Relaxed structures: R-3m RbTbSe2(11-20) on Pm-3m BaSnO3(100)

2 cells of RbTbSe2(11-20) on 7 of BaSnO3(100), with [2-201] along [012]; the film is strained by +4.0% and −0.8% in the plane and −0.2% along its normal. The learned potential PET-MAD placed the film on the substrate, for up to three pairs of terminations. DFT then relaxed up to 6 Å on each side of the interface, with the rest of the substrate held and the rest of the film rigid, and the same atoms of each slab alone.

The interface (35 Ba, 105 O, 18 Rb, 36 Se, 35 Sn and 18 Tb atoms), relaxed in r2SCAN+rVV10:
247
Lattice="4.1233 8.2465 0 -12.3698 4.1233 0 0 0 51.2" pbc="T T F"
O -2.065 2.06 6.529
O -10.311 6.183 6.529
O -6.188 6.183 6.529
O -2.065 6.183 6.529
O 2.059 6.183 6.529
O -6.188 10.307 6.529
O -2.065 10.307 6.529
Ba -12.368 4.122 6.653
Ba -8.245 4.122 6.653
Ba -4.122 4.122 6.653
Ba 0.001 4.122 6.653
Ba -8.245 8.245 6.653
Ba -4.122 8.245 6.653
Ba 0.001 8.245 6.653
O -4.123 2.06 8.589
Sn -2.063 2.059 8.568
O 0 2.06 8.589
O -10.308 4.122 8.59
O -6.185 4.122 8.59
O -2.061 4.122 8.59
O 2.062 4.122 8.59
Sn -10.309 6.183 8.568
O -8.246 6.183 8.589
Sn -6.186 6.183 8.568
O -4.123 6.183 8.589
Sn -2.063 6.183 8.568
O 0 6.183 8.589
Sn 2.061 6.183 8.568
O -6.184 8.245 8.59
O -2.061 8.245 8.59
O 2.062 8.245 8.59
O -8.246 10.306 8.589
Sn -6.186 10.306 8.568
O -4.123 10.306 8.589
Sn -2.063 10.306 8.568
O -6.186 2.062 10.639
O -2.063 2.062 10.639
O -10.309 6.185 10.639
O -6.186 6.185 10.639
O -2.063 6.185 10.639
O 2.061 6.185 10.639
O -6.186 10.309 10.639
Ba -8.249 4.12 10.668
Ba -4.126 4.12 10.668
Ba -0.003 4.12 10.668
Ba -8.249 8.244 10.668
Ba -4.126 8.244 10.668
Ba -0.003 8.244 10.668
Ba 4.121 8.244 10.668
Sn -6.185 2.062 12.702
O -4.123 2.062 12.702
Sn -2.062 2.062 12.702
O 0 2.062 12.702
O -10.308 4.123 12.702
O -6.185 4.123 12.702
O -2.062 4.123 12.702
O 2.062 4.123 12.702
Sn -10.308 6.185 12.702
O -8.246 6.185 12.702
Sn -6.185 6.185 12.702
O -4.123 6.185 12.702
Sn -2.062 6.185 12.702
O 0 6.185 12.702
Sn 2.062 6.185 12.702
O -6.185 8.246 12.702
O -2.062 8.246 12.702
O 2.062 8.246 12.702
O -8.246 10.308 12.702
Sn -6.185 10.308 12.702
O -4.123 10.308 12.702
Ba 0 0 14.764
O -6.185 2.062 14.764
O -2.062 2.062 14.764
Ba -8.246 4.123 14.764
Ba -4.123 4.123 14.764
Ba 0 4.123 14.764
O -10.308 6.185 14.764
O -6.185 6.185 14.764
O -2.062 6.185 14.764
O 2.062 6.185 14.764
Ba -8.246 8.246 14.764
Ba -4.123 8.246 14.764
Ba 0 8.246 14.764
O -6.185 10.308 14.764
Sn -6.185 2.062 16.825
O -4.123 2.062 16.825
Sn -2.062 2.062 16.825
O 0 2.062 16.825
O -10.308 4.123 16.825
O -6.185 4.123 16.825
O -2.062 4.123 16.825
O 2.062 4.123 16.825
Sn -10.308 6.185 16.825
O -8.246 6.185 16.825
Sn -6.185 6.185 16.825
O -4.123 6.185 16.825
Sn -2.062 6.185 16.825
O 0 6.185 16.825
Sn 2.062 6.185 16.825
O -6.185 8.246 16.825
O -2.062 8.246 16.825
O 2.062 8.246 16.825
O -8.246 10.308 16.825
Sn -6.185 10.308 16.825
O -4.123 10.308 16.825
Ba 0 0 18.887
O -6.185 2.062 18.887
O -2.062 2.062 18.887
Ba -8.246 4.123 18.887
Ba -4.123 4.123 18.887
Ba 0 4.123 18.887
O -10.308 6.185 18.887
O -6.185 6.185 18.887
O -2.062 6.185 18.887
O 2.062 6.185 18.887
Ba -8.246 8.246 18.887
Ba -4.123 8.246 18.887
Ba 0 8.246 18.887
O -6.185 10.308 18.887
O -0.013 2.048 20.892
Sn -6.182 2.063 20.907
O -4.108 2.096 20.94
O -10.279 4.13 20.928
O -6.227 4.124 20.918
O 2.058 4.123 20.917
Sn -10.317 6.192 20.915
O -4.121 6.178 20.927
Sn 2.071 6.178 20.92
O -2.026 8.244 20.916
O 2.034 8.24 20.933
O -8.235 10.319 20.874
Sn -2.065 2.062 20.966
O -2.049 4.132 21.001
O -8.248 6.212 21.006
Sn -6.176 6.173 20.971
Sn -2.066 6.195 20.972
O 0.004 6.166 21.02
O -6.187 8.237 20.996
Sn -6.185 10.307 20.968
O -4.135 10.277 20.973
Ba -0.003 0.002 22.916
O -6.13 2.052 22.904
Ba -8.251 4.119 22.998
Ba -0.044 4.135 22.994
O -10.481 6.182 22.95
O 2.265 6.176 22.956
Ba -8.202 8.23 22.993
Ba -4.124 8.2 23.048
Ba 0.005 8.285 23.014
O -1.961 1.967 23.078
Ba -4.111 4.154 23.079
O -6.092 6.097 23.075
O -2.16 6.275 23.08
O -6.343 10.395 23.07
O -4.083 10.319 24.731
O -2.027 4.113 24.796
O 0.098 6.275 24.799
O -6.196 8.235 24.773
Sn -6.206 2.079 24.876
O -4.18 2.055 24.914
O -8.35 6.128 24.863
Sn -10.339 6.191 24.928
Sn 2.084 6.171 24.936
O 2.044 4.122 24.997
O -6.188 4.117 25.114
O -10.63 4.152 25.115
O 2.412 8.194 25.117
Sn -2.128 2.119 25.186
Sn -6.29 6.205 25.173
Sn -1.939 6.165 25.167
O -2.077 8.28 25.2
Sn -6.089 10.225 25.162
O 0.082 1.983 25.552
O -4.098 6.154 25.579
O -8.331 10.328 25.608
Tb -8.194 12.335 26.735
Se -5.593 10.878 27.606
Se -2.405 1.379 27.669
Se -1.334 5.45 27.693
Se -6.732 6.936 27.714
Rb -9.963 8.157 27.73
Tb -4.058 6.121 27.815
Rb -1.545 9.798 27.905
Se 0.804 1.834 29.59
Rb -8.191 4.815 29.602
Se -8.785 10.483 29.618
Tb -1.739 3.185 29.698
Se -4.552 4.154 29.735
Tb -6.241 9.13 29.705
Rb 0.353 7.231 29.751
Se -3.517 8.058 29.781
Se -2.523 1.262 31.717
Tb -12.242 4.094 31.681
Se -5.494 11.031 31.745
Se -1.3 5.016 31.831
Tb -4.036 6.122 31.825
Se -6.747 7.253 31.811
Rb -10.166 8.174 31.775
Rb -1.969 10.255 31.83
Se 0.722 1.835 33.879
Tb -1.959 3.038 33.88
Se -4.643 4.247 33.88
Rb -8.146 5.103 33.879
Rb 0.101 7.165 33.879
Se -3.401 8.02 33.879
Tb -6.082 9.223 33.88
Se -8.766 10.432 33.88
Se -2.581 1.154 35.983
Se -1.339 4.928 35.983
Tb -4.02 6.13 35.983
Se -6.705 7.339 35.983
Rb -10.208 8.195 35.983
Rb -1.961 10.257 35.983
Se -5.463 11.112 35.983
Tb -8.144 12.315 35.983
Se 0.722 1.835 38.087
Tb -1.959 3.038 38.087
Se -4.643 4.247 38.087
Rb -8.146 5.103 38.087
Rb 0.101 7.165 38.087
Se -3.401 8.02 38.087
Tb -6.082 9.223 38.087
Se -8.766 10.432 38.087
Tb -4.021 6.132 40.104
Rb -10.2 8.19 40.131
Rb -1.954 10.252 40.131
Tb -8.145 12.317 40.104
Se -2.552 1.163 40.201
Se -1.368 4.917 40.2
Se -6.676 7.348 40.201
Se -5.491 11.102 40.2
Se 0.773 1.935 42.22
Se -4.693 4.146 42.221
Se -3.35 8.12 42.22
Se -8.816 10.331 42.221
Tb -1.958 3.04 42.445
Rb -8.143 5.098 42.4
Rb 0.103 7.16 42.4
Tb -6.081 9.225 42.445
Tb -4.018 6.131 43.955
Tb -8.142 12.316 43.955
Se -2.355 1.047 44.44
Se -1.56 5.027 44.447
Se -6.478 7.232 44.44
Se -5.684 11.212 44.447
Rb -10.206 8.191 44.649
Rb -1.959 10.253 44.649

The strained slab of R-3m RbTbSe2(11-20) alone (18 Rb, 36 Se and 18 Tb atoms), relaxed in r2SCAN+rVV10:
72
Lattice="4.1233 8.2465 0 -12.3698 4.1233 0 0 0 30.72" pbc="T T F"
Rb -10.192 8.19 6.687
Rb -1.943 10.245 6.689
Se -2.315 1.035 6.911
Se -1.523 5.01 6.906
Se -6.438 7.22 6.909
Se -5.646 11.198 6.903
Tb -3.98 6.117 7.4
Tb -8.102 12.305 7.399
Tb -1.926 3.024 8.91
Rb -8.109 5.085 8.947
Tb -6.046 9.209 8.913
Rb 0.142 7.142 8.95
Se 0.808 1.922 9.137
Se -4.656 4.13 9.13
Se -3.313 8.106 9.137
Se -8.779 10.318 9.132
Se -2.522 1.15 11.149
Se -6.645 7.335 11.148
Se -1.336 4.903 11.15
Tb -3.989 6.12 11.244
Rb -10.184 8.19 11.227
Rb -1.926 10.244 11.226
Se -5.458 11.087 11.151
Tb -8.112 12.304 11.242
Se 0.753 1.823 13.263
Tb -1.928 3.026 13.263
Se -4.612 4.235 13.263
Rb -8.115 5.091 13.263
Rb 0.131 7.153 13.263
Se -3.37 8.008 13.263
Tb -6.051 9.211 13.263
Se -8.735 10.42 13.263
Se -2.55 1.142 15.367
Se -1.309 4.916 15.367
Tb -3.99 6.118 15.367
Se -6.674 7.327 15.367
Rb -10.177 8.184 15.367
Rb -1.93 10.245 15.367
Se -5.432 11.101 15.367
Tb -8.113 12.303 15.367
Se 0.753 1.823 17.471
Tb -1.928 3.026 17.471
Se -4.612 4.235 17.471
Rb -8.115 5.091 17.471
Rb 0.131 7.153 17.471
Se -3.37 8.008 17.471
Tb -6.051 9.211 17.471
Se -8.735 10.42 17.471
Tb -3.99 6.12 19.488
Rb -10.17 8.178 19.515
Rb -1.923 10.24 19.515
Tb -8.114 12.305 19.488
Se -2.521 1.151 19.585
Se -1.337 4.905 19.584
Se -6.645 7.336 19.585
Se -5.46 11.09 19.584
Se 0.804 1.924 21.603
Se -4.662 4.134 21.605
Se -3.319 8.108 21.603
Se -8.785 10.319 21.605
Tb -1.927 3.028 21.828
Rb -8.113 5.086 21.783
Rb 0.134 7.148 21.783
Tb -6.05 9.213 21.828
Tb -3.987 6.119 23.339
Tb -8.111 12.304 23.339
Se -2.324 1.035 23.824
Se -1.53 5.015 23.83
Se -6.447 7.22 23.824
Se -5.653 11.2 23.83
Rb -10.175 8.18 24.033
Rb -1.928 10.241 24.033

The interface (35 Ba, 105 O, 18 Rb, 36 Se, 35 Sn and 18 Tb atoms), relaxed in r2SCAN+rVV10:
247
Lattice="4.1233 8.2465 0 -12.3698 4.1233 0 0 0 51.84" pbc="T T F"
O -4.124 2.059 6.714
Sn -2.063 2.06 6.733
O -0.001 2.059 6.714
O -10.306 4.122 6.714
O -6.182 4.122 6.714
O -2.059 4.122 6.714
Sn -10.31 6.184 6.733
O -8.248 6.182 6.714
Sn -6.187 6.184 6.733
O -4.124 6.182 6.714
Sn -2.063 6.184 6.733
O -0.001 6.182 6.714
Sn 2.06 6.184 6.733
O -10.306 8.245 6.714
O -6.182 8.245 6.714
O -2.059 8.245 6.714
O 2.064 8.245 6.714
O -8.248 10.306 6.714
Sn -6.187 10.307 6.733
O -4.124 10.306 6.714
Sn -2.063 10.307 6.733
Ba -8.248 4.12 8.705
Ba -4.125 4.12 8.705
Ba -0.002 4.12 8.705
Ba -8.248 8.243 8.705
Ba -4.125 8.243 8.705
Ba -0.002 8.243 8.705
Ba 4.122 8.243 8.705
O -2.062 2.061 8.759
O -10.308 6.184 8.759
O -6.185 6.184 8.759
O -2.062 6.184 8.759
O 2.062 6.184 8.759
O -6.185 10.307 8.759
O -2.062 10.307 8.759
O -4.122 2.061 10.815
Sn -2.061 2.06 10.821
O 0.001 2.061 10.815
O -10.306 4.122 10.816
O -6.183 4.122 10.816
O -2.059 4.122 10.816
Sn -10.308 6.183 10.821
O -8.246 6.184 10.815
Sn -6.184 6.183 10.821
O -4.123 6.184 10.815
Sn -2.061 6.183 10.821
O 0.001 6.184 10.815
Sn 2.062 6.183 10.821
O -10.306 8.245 10.816
O -6.183 8.245 10.816
O -2.059 8.245 10.816
O 2.064 8.245 10.816
O -8.246 10.308 10.815
Sn -6.184 10.306 10.821
O -4.122 10.308 10.815
Sn -2.061 10.306 10.821
Ba 0 0 12.875
O -6.185 2.062 12.875
O -2.062 2.062 12.875
Ba -8.246 4.123 12.875
Ba -4.123 4.123 12.875
Ba 0 4.123 12.875
O -10.308 6.185 12.875
O -6.185 6.185 12.875
O -2.062 6.185 12.875
O 2.062 6.185 12.875
Ba -8.246 8.246 12.875
Ba -4.123 8.246 12.875
Ba 0 8.246 12.875
O -6.185 10.308 12.875
Sn -6.185 2.062 14.937
O -4.123 2.062 14.937
Sn -2.062 2.062 14.937
O 0 2.062 14.937
O -10.308 4.123 14.937
O -6.185 4.123 14.937
O -2.062 4.123 14.937
O 2.062 4.123 14.937
Sn -10.308 6.185 14.937
O -8.246 6.185 14.937
Sn -6.185 6.185 14.937
O -4.123 6.185 14.937
Sn -2.062 6.185 14.937
O 0 6.185 14.937
Sn 2.062 6.185 14.937
O -6.185 8.246 14.937
O -2.062 8.246 14.937
O 2.062 8.246 14.937
O -8.246 10.308 14.937
Sn -6.185 10.308 14.937
O -4.123 10.308 14.937
Ba 0 0 16.999
O -6.185 2.062 16.999
O -2.062 2.062 16.999
Ba -8.246 4.123 16.999
Ba -4.123 4.123 16.999
Ba 0 4.123 16.999
O -10.308 6.185 16.999
O -6.185 6.185 16.999
O -2.062 6.185 16.999
O 2.062 6.185 16.999
Ba -8.246 8.246 16.999
Ba -4.123 8.246 16.999
Ba 0 8.246 16.999
O -6.185 10.308 16.999
Sn -6.185 2.062 19.06
O -4.123 2.062 19.06
Sn -2.062 2.062 19.06
O 0 2.062 19.06
O -10.308 4.123 19.06
O -6.185 4.123 19.06
O -2.062 4.123 19.06
O 2.062 4.123 19.06
Sn -10.308 6.185 19.06
O -8.246 6.185 19.06
Sn -6.185 6.185 19.06
O -4.123 6.185 19.06
Sn -2.062 6.185 19.06
O 0 6.185 19.06
Sn 2.062 6.185 19.06
O -6.185 8.246 19.06
O -2.062 8.246 19.06
O 2.062 8.246 19.06
O -8.246 10.308 19.06
Sn -6.185 10.308 19.06
O -4.123 10.308 19.06
O -6.226 2.091 21.132
O -2.078 2.062 21.1
Ba -12.363 4.125 21.081
Ba -8.25 4.128 21.129
Ba -4.14 4.124 21.092
Ba 0.009 4.139 21.094
O 2.019 6.134 21.106
O -10.244 6.185 21.138
O -2.026 6.225 21.103
Ba -8.241 8.238 21.114
Ba -4.14 8.244 21.108
Ba -0.002 8.231 21.094
O -6.101 10.351 21.136
O -6.288 6.121 21.156
O -4.141 6.151 22.988
O -8.246 10.346 22.975
Sn -2.063 2.058 23.13
O 0.037 2.071 23.125
O -2.081 4.12 23.073
O -6.201 8.229 23.148
O 2.079 8.246 23.057
O -4.174 2.073 23.187
Sn -10.302 6.216 23.228
Sn -2.094 6.199 23.154
O 0.004 6.192 23.153
Sn 2.092 6.178 23.18
O -10.259 8.229 23.234
O -2.095 8.277 23.183
Sn -6.211 10.317 23.196
Sn -2.08 10.292 23.211
O -10.293 4.187 23.291
Sn -6.176 6.147 23.253
O -4.115 10.291 23.327
O -6.213 4.06 23.356
O -8.27 6.183 23.428
Ba -0.055 0.087 25.018
O -2.06 2.042 25.112
Ba -3.961 4.037 25.106
Ba -0.122 4.226 25.076
O -2.216 6.165 25.149
Ba -4.193 8.203 25.131
Ba 0.084 8.192 25.083
O 2.226 6.241 25.201
Ba -8.141 8.265 25.217
O -6.401 10.31 25.171
O -5.94 6.199 25.251
Ba -8.312 4.034 25.392
O -10.627 6.358 25.692
O -1.983 10.088 25.744
Tb -10.728 6.789 27.905
Tb -2.138 9.521 27.915
Rb -8.937 10.977 27.948
Rb -4.81 5.625 27.979
Se -8.042 6.038 28.04
Se -4.865 10.216 27.989
Se -0.927 3.995 28.076
Se 0.314 8.088 28.166
Se 2.298 4.709 29.941
Se -11.324 4.987 29.937
Tb -0.379 6.026 29.944
Se -2.955 7.413 29.918
Se -5.784 3.024 29.994
Tb -8.57 3.979 29.963
Rb -2.397 1.98 30.119
Rb -6.576 8.234 30.081
Rb -4.403 5.12 32.112
Se -7.985 5.881 32.111
Tb -10.658 7.067 32.112
Se 0.287 7.924 32.137
Tb -2.347 9.16 32.105
Se -5.026 10.368 32.122
Rb -8.638 11.168 32.105
Se -0.936 4.175 32.152
Rb -2.383 1.938 34.199
Se -5.884 2.794 34.199
Tb -8.565 3.996 34.199
Se 2.362 4.855 34.199
Se -11.249 5.205 34.199
Tb -0.319 6.058 34.199
Se -3.003 7.267 34.199
Rb -6.506 8.123 34.199
Se -0.941 4.175 36.302
Rb -4.444 5.031 36.302
Se -7.946 5.886 36.302
Tb -10.627 7.089 36.302
Se 0.301 7.948 36.302
Tb -2.38 9.15 36.302
Se -5.064 10.359 36.302
Rb -8.568 11.216 36.302
Rb -2.383 1.938 38.406
Se -5.884 2.794 38.406
Tb -8.565 3.996 38.406
Se 2.362 4.855 38.406
Se -11.249 5.205 38.406
Tb -0.319 6.058 38.406
Se -3.003 7.267 38.406
Rb -6.506 8.123 38.406
Tb -10.628 7.09 40.423
Tb -2.381 9.152 40.423
Se -0.912 4.184 40.52
Rb -4.437 5.026 40.45
Se -7.975 5.876 40.519
Se 0.272 7.937 40.519
Se -5.036 10.368 40.52
Rb -8.56 11.21 40.45
Se -5.833 2.894 42.539
Se 2.414 4.956 42.539
Se -11.299 5.104 42.54
Se -3.052 7.166 42.54
Rb -2.38 1.933 42.719
Rb -6.503 8.118 42.719
Tb -8.564 3.999 42.764
Tb -0.318 6.061 42.764
Tb -10.625 7.089 44.274
Tb -2.378 9.151 44.274
Se -0.715 4.067 44.759
Se -8.167 5.986 44.766
Se 0.08 8.047 44.766
Se -4.838 10.252 44.759
Rb -4.443 5.027 44.968
Rb -8.566 11.212 44.968
